Relaxed surfaces of WTiO5 (C2)

Miller indices refer to the conventional cell with roughly a = 12.5 Å, b = 4.8 Å, c = 5.5 Å, beta = 105.0°. A slab's termination, or an adsorbate's site, needn't be the most stable one. Unless it was free, the lattice is the bulk crystal's, which may come from another functional.

A (100) slab with H added as an adsorbate (1 H, 40 O, 8 Ti and 8 W atoms, net moment 1 μB), relaxed in r2SCAN+U with the first 16 atoms held:
57
Lattice="4.7734 5.4014 0 -4.7734 5.4014 0 0 0 25.7821" pbc="T T F"
O -2.595 5.145 6.085
O 2.169 5.145 6.097
O -2.305 7.942 6.077
O 2.465 7.94 6.087
Ti -3.497 6.778 6.829
Ti 1.283 6.777 6.84
O 0.014 2.781 6.892
W -1.379 4.046 6.891
W 3.394 4.042 6.888
O -0.193 5.414 6.915
O 4.583 5.411 6.891
O 0.013 8.179 6.906
O -1.926 3.981 8.644
O 2.851 3.98 8.642
O -2.927 6.698 8.579
O 1.856 6.697 8.589
O 0.332 4.837 9.867
O 0.305 10.272 9.887
O -0.314 2.201 10.002
O -0.282 7.561 10.002
Ti -3.523 6.339 10.219
W -1.037 3.79 10.336
Ti 1.366 6.403 10.264
W -1.09 9.09 10.369
O -2 5.359 11.106
O 2.75 5.365 11.145
O 2.063 8.14 11.137
O 2.017 2.682 11.157
O -0.329 3.741 12.199
O 0.367 6.478 12.238
O -0.276 9.133 12.283
O 0.285 1.077 12.36
W 1.341 2.66 12.917
Ti -1.015 5.483 12.95
W 1.288 8.206 12.898
Ti 3.575 5.519 13.052
O 2.037 4.227 13.386
O -2.658 4.264 13.402
O -2.088 6.984 13.451
O 2.617 7.008 13.471
O -0.459 5.231 14.706
O 0.446 7.906 14.686
O 0.509 2.472 14.756
O 4.039 5.15 14.852
O -2.252 3.581 16.112
Ti -1.091 5.112 16.347
W 1.121 7.904 16.351
W 0.977 2.376 16.478
O -2.604 6.328 16.453
Ti 3.59 5.077 16.55
O 2.069 6.353 16.6
O 2.462 3.508 16.749
O 0.028 3.887 17.179
O 0.208 9.241 17.24
O -0.224 1.231 17.278
O -0.294 6.748 17.312
H -1.025 7.353 17.515

A (100) slab with H added as an adsorbate (1 H, 40 O, 8 Ti and 8 W atoms, net moment 1 μB), relaxed in r2SCAN+U with the first 16 atoms held:
57
Lattice="4.7734 5.4014 0 -4.7734 5.4014 0 0 0 25.7821" pbc="T T F"
O -2.595 5.145 6.085
O 2.169 5.145 6.097
O -2.305 7.942 6.077
O 2.465 7.94 6.087
Ti -3.497 6.778 6.829
Ti 1.283 6.777 6.84
O 0.014 2.781 6.892
W -1.379 4.046 6.891
W 3.394 4.042 6.888
O -0.193 5.414 6.915
O 4.583 5.411 6.891
O 0.013 8.179 6.906
O -1.926 3.981 8.644
O 2.851 3.98 8.642
O -2.927 6.698 8.579
O 1.856 6.697 8.589
O 0.32 4.871 9.842
O -0.266 7.623 9.945
O 0.278 10.275 9.905
O -0.29 2.223 9.964
Ti -3.453 6.422 10.257
Ti 1.352 6.41 10.267
W -1.07 9.139 10.348
W -1.02 3.791 10.353
O 2.102 2.747 11.084
O -2.025 5.409 11.063
O 2.758 5.403 11.104
O 2.065 8.152 11.094
O -0.372 3.785 12.159
O 0.364 6.525 12.22
O -0.331 9.15 12.203
O 0.347 1.102 12.265
W 1.285 2.803 12.938
W 1.353 8.131 12.888
Ti 3.715 5.496 12.984
Ti -1.153 5.588 12.986
O -2.716 4.291 13.327
O 2.04 4.33 13.371
O -2.078 7.028 13.449
O 2.71 7.056 13.418
O -0.592 5.188 14.736
O 0.516 7.887 14.656
O 0.474 2.475 14.771
O 4.15 5.14 14.753
O -2.224 3.501 16.441
Ti -1.112 5.143 16.408
O 2.11 6.232 16.394
W 1.121 7.764 16.351
W 0.899 2.33 16.487
Ti 3.708 5.052 16.476
O -2.677 6.294 16.458
O 2.601 3.321 16.881
O 0.222 3.933 17.133
H -1.473 8.044 17.066
O 0.208 9.319 17.116
O -0.272 6.791 17.167
O -0.321 1.254 17.281

A (100) slab with H added as an adsorbate (1 H, 40 O, 8 Ti and 8 W atoms, net moment 1 μB), relaxed in r2SCAN+U with the first 16 atoms held:
57
Lattice="4.7734 5.4014 0 -4.7734 5.4014 0 0 0 25.7821" pbc="T T F"
O -2.595 5.145 6.085
O 2.169 5.145 6.097
O -2.305 7.942 6.077
O 2.465 7.94 6.087
Ti -3.497 6.778 6.829
Ti 1.283 6.777 6.84
O 0.014 2.781 6.892
W -1.379 4.046 6.891
W 3.394 4.042 6.888
O -0.193 5.414 6.915
O 4.583 5.411 6.891
O 0.013 8.179 6.906
O -1.926 3.981 8.644
O 2.851 3.98 8.642
O -2.927 6.698 8.579
O 1.856 6.697 8.589
O 0.319 4.876 9.844
O -0.263 7.622 9.938
O 0.276 10.275 9.902
O -0.284 2.231 9.965
Ti -3.455 6.411 10.258
Ti 1.352 6.413 10.266
W -1.074 9.132 10.344
W -1.02 3.794 10.355
O 2.112 2.751 11.088
O -2.023 5.413 11.067
O 2.757 5.405 11.098
O 2.065 8.158 11.095
O 0.352 1.11 12.25
O -0.367 3.787 12.162
O 0.361 6.531 12.222
O -0.322 9.154 12.196
W 1.286 2.798 12.94
W 1.354 8.14 12.891
Ti 3.713 5.502 12.96
Ti -1.137 5.589 13.001
O -2.7 4.291 13.337
O 2.046 4.323 13.363
O 2.703 7.054 13.412
O -2.088 7.01 13.469
O 4.166 5.144 14.711
O -0.528 5.193 14.742
O 0.51 7.908 14.659
O 0.456 2.47 14.771
O 2.522 3.346 16.45
O -2.21 3.492 16.39
Ti 3.574 5.008 16.387
Ti -0.986 5.144 16.438
O 2.133 6.258 16.41
W 1.091 7.82 16.362
W 0.919 2.425 16.481
O -2.715 6.079 16.69
H -3.368 5.378 16.91
O 0.201 9.313 17.134
O -0.253 1.19 17.175
O -0.22 6.692 17.155
O 0.159 3.872 17.284

A (100) slab with H added as an adsorbate (1 H, 40 O, 8 Ti and 8 W atoms, net moment 1 μB), relaxed in r2SCAN+U with the first 16 atoms held:
57
Lattice="4.7734 5.4014 0 -4.7734 5.4014 0 0 0 25.7821" pbc="T T F"
O -2.595 5.145 6.085
O 2.169 5.145 6.097
O -2.305 7.942 6.077
O 2.465 7.94 6.087
Ti -3.497 6.778 6.829
Ti 1.283 6.777 6.84
O 0.014 2.781 6.892
W -1.379 4.046 6.891
W 3.394 4.042 6.888
O -0.193 5.414 6.915
O 4.583 5.411 6.891
O 0.013 8.179 6.906
O -1.926 3.981 8.644
O 2.851 3.98 8.642
O -2.927 6.698 8.579
O 1.856 6.697 8.589
O 0.324 4.872 9.838
O -0.263 7.631 9.943
O 0.273 10.278 9.91
O -0.29 2.225 9.967
Ti -3.456 6.413 10.257
Ti 1.355 6.411 10.268
W -1.081 9.138 10.347
W -1.015 3.795 10.353
O 2.107 2.748 11.081
O -2.025 5.407 11.059
O 2.756 5.41 11.103
O 2.061 8.163 11.096
O -0.367 3.785 12.16
O 0.363 6.527 12.2
O -0.329 9.157 12.207
O 0.339 1.103 12.273
W 1.296 2.787 12.943
W 1.33 8.154 12.872
Ti 3.689 5.517 13.001
Ti -1.122 5.581 12.985
O -2.699 4.287 13.338
O 2.047 4.322 13.355
O -2.073 7.006 13.441
O 2.67 7.053 13.427
O 0.446 7.914 14.638
O -0.475 5.223 14.714
O 0.526 2.465 14.783
O 4.103 5.174 14.781
O -2.238 3.576 16.098
W 1.126 7.907 16.304
Ti -1.059 5.095 16.367
W 1.006 2.362 16.49
Ti 3.604 5.089 16.489
O -2.579 6.32 16.53
O 2.071 6.345 16.5
O 2.471 3.537 16.688
O -0.242 1.215 17.245
O 0.042 3.869 17.211
O 0.208 9.249 17.181
O -0.245 6.753 17.316
H -0.97 7.353 17.54

A (100) slab with H added as an adsorbate (1 H, 40 O, 8 Ti and 8 W atoms, net moment 1 μB), relaxed in r2SCAN+U with the first 16 atoms held:
57
Lattice="4.7734 5.4014 0 -4.7734 5.4014 0 0 0 25.7821" pbc="T T F"
O -2.595 5.145 6.085
O 2.169 5.145 6.097
O -2.305 7.942 6.077
O 2.465 7.94 6.087
Ti -3.497 6.778 6.829
Ti 1.283 6.777 6.84
O 0.014 2.781 6.892
W -1.379 4.046 6.891
W 3.394 4.042 6.888
O -0.193 5.414 6.915
O 4.583 5.411 6.891
O 0.013 8.179 6.906
O -1.926 3.981 8.644
O 2.851 3.98 8.642
O -2.927 6.698 8.579
O 1.856 6.697 8.589
O -0.262 2.212 9.946
O 0.279 4.872 9.896
O 0.304 10.284 9.863
O -0.291 7.644 9.969
W -1.068 3.729 10.343
Ti -3.422 6.416 10.256
Ti 1.319 6.415 10.265
W -1.037 9.2 10.366
O 2.054 2.736 11.113
O -2.013 5.413 11.081
O 2.733 5.406 11.09
O 2.113 8.163 11.073
O -0.333 3.754 12.192
O 0.358 6.526 12.212
O -0.379 9.194 12.179
O 0.333 1.117 12.285
W 1.338 2.693 12.92
Ti -1.027 5.509 12.923
W 1.287 8.229 12.924
Ti 3.583 5.559 13.062
O 2.036 4.271 13.344
O -2.711 4.342 13.358
O -2.064 7.049 13.425
O 2.669 7.013 13.461
O 0.506 2.485 14.709
O -0.466 5.23 14.655
O 0.46 7.876 14.732
O 4.055 5.143 14.865
O -2.238 3.577 16.113
Ti -1.091 5.106 16.306
W 0.996 2.379 16.443
O -2.603 6.323 16.361
W 1.141 7.887 16.377
Ti 3.623 5.062 16.563
O 2.098 6.343 16.657
O 2.495 3.478 16.751
O 0.065 3.907 17.121
O -0.185 1.253 17.274
O -0.321 6.742 17.287
O 0.231 9.249 17.256
H -1.055 7.364 17.433

A (100) slab with H added as an adsorbate (1 H, 40 O, 8 Ti and 8 W atoms, net moment 1 μB), relaxed in r2SCAN+U with the first 16 atoms held:
57
Lattice="4.7734 5.4014 0 -4.7734 5.4014 0 0 0 25.7821" pbc="T T F"
O -2.595 5.145 6.085
O 2.169 5.145 6.097
O -2.305 7.942 6.077
O 2.465 7.94 6.087
Ti -3.497 6.778 6.829
Ti 1.283 6.777 6.84
O 0.014 2.781 6.892
W -1.379 4.046 6.891
W 3.394 4.042 6.888
O -0.193 5.414 6.915
O 4.583 5.411 6.891
O 0.013 8.179 6.906
O -1.926 3.981 8.644
O 2.851 3.98 8.642
O -2.927 6.698 8.579
O 1.856 6.697 8.589
O 0.313 4.877 9.855
O -0.264 7.608 9.941
O 0.276 10.273 9.898
O -0.291 2.239 9.966
Ti -3.458 6.411 10.26
Ti 1.351 6.414 10.26
W -1.073 9.122 10.339
W -1.028 3.799 10.365
O 2.113 2.76 11.08
O -2.031 5.407 11.082
O 2.757 5.408 11.085
O 2.053 8.146 11.108
O 0.36 1.121 12.217
O -0.372 3.786 12.176
O -0.327 9.151 12.183
O 0.346 6.517 12.272
W 1.297 2.811 12.944
Ti 3.731 5.514 12.912
W 1.339 8.121 12.902
Ti -1.162 5.563 13.047
O -2.716 4.279 13.344
O 2.049 4.339 13.365
O 2.698 7.054 13.421
O -2.084 7.009 13.455
O 4.28 5.127 14.617
O 0.48 7.937 14.696
O 0.511 2.443 14.763
O -0.666 5.171 14.857
O 2.153 6.264 16.074
Ti 3.578 5.006 16.243
O 2.567 3.466 16.332
W 1.118 7.698 16.366
W 0.998 2.345 16.475
Ti -1.1 5.104 16.554
O -2.293 3.482 16.682
O -2.558 6.287 16.755
O -0.288 1.169 17.076
O 0.213 3.815 17.266
O -0.054 6.698 17.317
O 0.155 9.378 17.275
H -3.929 4.621 17.494

A (100) slab with H added as an adsorbate (1 H, 40 O, 8 Ti and 8 W atoms, net moment 1 μB), relaxed in r2SCAN+U with the first 16 atoms held:
57
Lattice="4.7734 5.4014 0 -4.7734 5.4014 0 0 0 25.7821" pbc="T T F"
O -2.595 5.145 6.085
O 2.169 5.145 6.097
O -2.305 7.942 6.077
O 2.465 7.94 6.087
Ti -3.497 6.778 6.829
Ti 1.283 6.777 6.84
O 0.014 2.781 6.892
W -1.379 4.046 6.891
W 3.394 4.042 6.888
O -0.193 5.414 6.915
O 4.583 5.411 6.891
O 0.013 8.179 6.906
O -1.926 3.981 8.644
O 2.851 3.98 8.642
O -2.927 6.698 8.579
O 1.856 6.697 8.589
O 0.316 10.275 9.847
O -0.26 2.231 9.945
O 0.278 4.876 9.908
O -0.291 7.62 9.959
Ti -3.415 6.416 10.267
Ti 1.314 6.418 10.257
W -1.021 9.187 10.348
W -1.074 3.739 10.352
O 2.066 2.752 11.11
O -2.012 5.413 11.105
O 2.745 5.404 11.061
O 2.103 8.154 11.076
O -0.366 9.18 12.149
O 0.365 1.128 12.204
O -0.332 3.755 12.213
O 0.345 6.508 12.274
W 1.345 2.725 12.911
Ti 3.623 5.589 12.946
W 1.29 8.214 12.932
Ti -1.052 5.5 13
O 2.048 4.287 13.338
O -2.707 4.328 13.364
O -2.075 7.05 13.431
O 2.693 7.019 13.436
O 4.265 5.114 14.639
O 0.493 2.469 14.684
O -0.641 5.2 14.801
O 0.487 7.924 14.767
O 2.175 6.254 16.176
O 2.571 3.454 16.312
Ti 3.604 5.006 16.26
W 0.996 2.376 16.417
W 1.125 7.695 16.41
Ti -1.117 5.134 16.513
O -2.295 3.52 16.672
O -2.561 6.302 16.651
O -0.243 1.188 17.071
O 0.209 3.826 17.208
O -0.09 6.673 17.312
O 0.146 9.357 17.338
H -3.936 4.593 17.568

A (100) slab (40 O, 8 Ti and 8 W atoms), relaxed in r2SCAN+U with the first 16 atoms held:
56
Lattice="4.7734 5.4014 0 -4.7734 5.4014 0 0 0 25.7821" pbc="T T F"
O -2.595 5.145 6.085
O 2.169 5.145 6.097
O -2.305 7.942 6.077
O 2.465 7.94 6.087
Ti -3.497 6.778 6.829
Ti 1.283 6.777 6.84
O 0.014 2.781 6.892
W -1.379 4.046 6.891
W 3.394 4.042 6.888
O -0.193 5.414 6.915
O 4.583 5.411 6.891
O 0.013 8.179 6.906
O -1.926 3.981 8.644
O 2.851 3.98 8.642
O -2.927 6.698 8.579
O 1.856 6.697 8.589
O 0.309 4.874 9.868
O 0.309 10.276 9.866
O -0.276 2.23 9.954
O -0.276 7.631 9.955
W -1.033 3.78 10.339
Ti -3.416 6.428 10.272
Ti 1.358 6.427 10.276
W -1.032 9.181 10.338
O 2.085 2.753 11.102
O -2.012 5.403 11.065
O 2.763 5.401 11.067
O 2.085 8.155 11.104
O 0.375 1.121 12.218
O -0.302 3.77 12.183
O 0.375 6.523 12.221
O -0.301 9.17 12.183
W 1.354 2.742 12.946
W 1.354 8.145 12.948
Ti -1.028 5.496 13.011
Ti 3.744 5.497 13.011
O -2.663 4.293 13.331
O 2.11 4.292 13.33
O -2.078 7.05 13.419
O 2.695 7.05 13.42
O 0.463 2.542 14.643
O 0.464 7.945 14.645
O -0.534 5.227 14.701
O 4.237 5.226 14.7
W 1.008 2.479 16.396
O -2.368 3.746 16.386
O 2.406 3.745 16.384
Ti 3.664 5.145 16.449
O -2.573 6.515 16.383
O 2.2 6.515 16.387
W 1.009 7.883 16.398
Ti -1.105 5.147 16.45
O -0.208 1.378 17.194
O 0.087 3.984 17.202
O -0.208 6.779 17.194
O 0.085 9.386 17.204
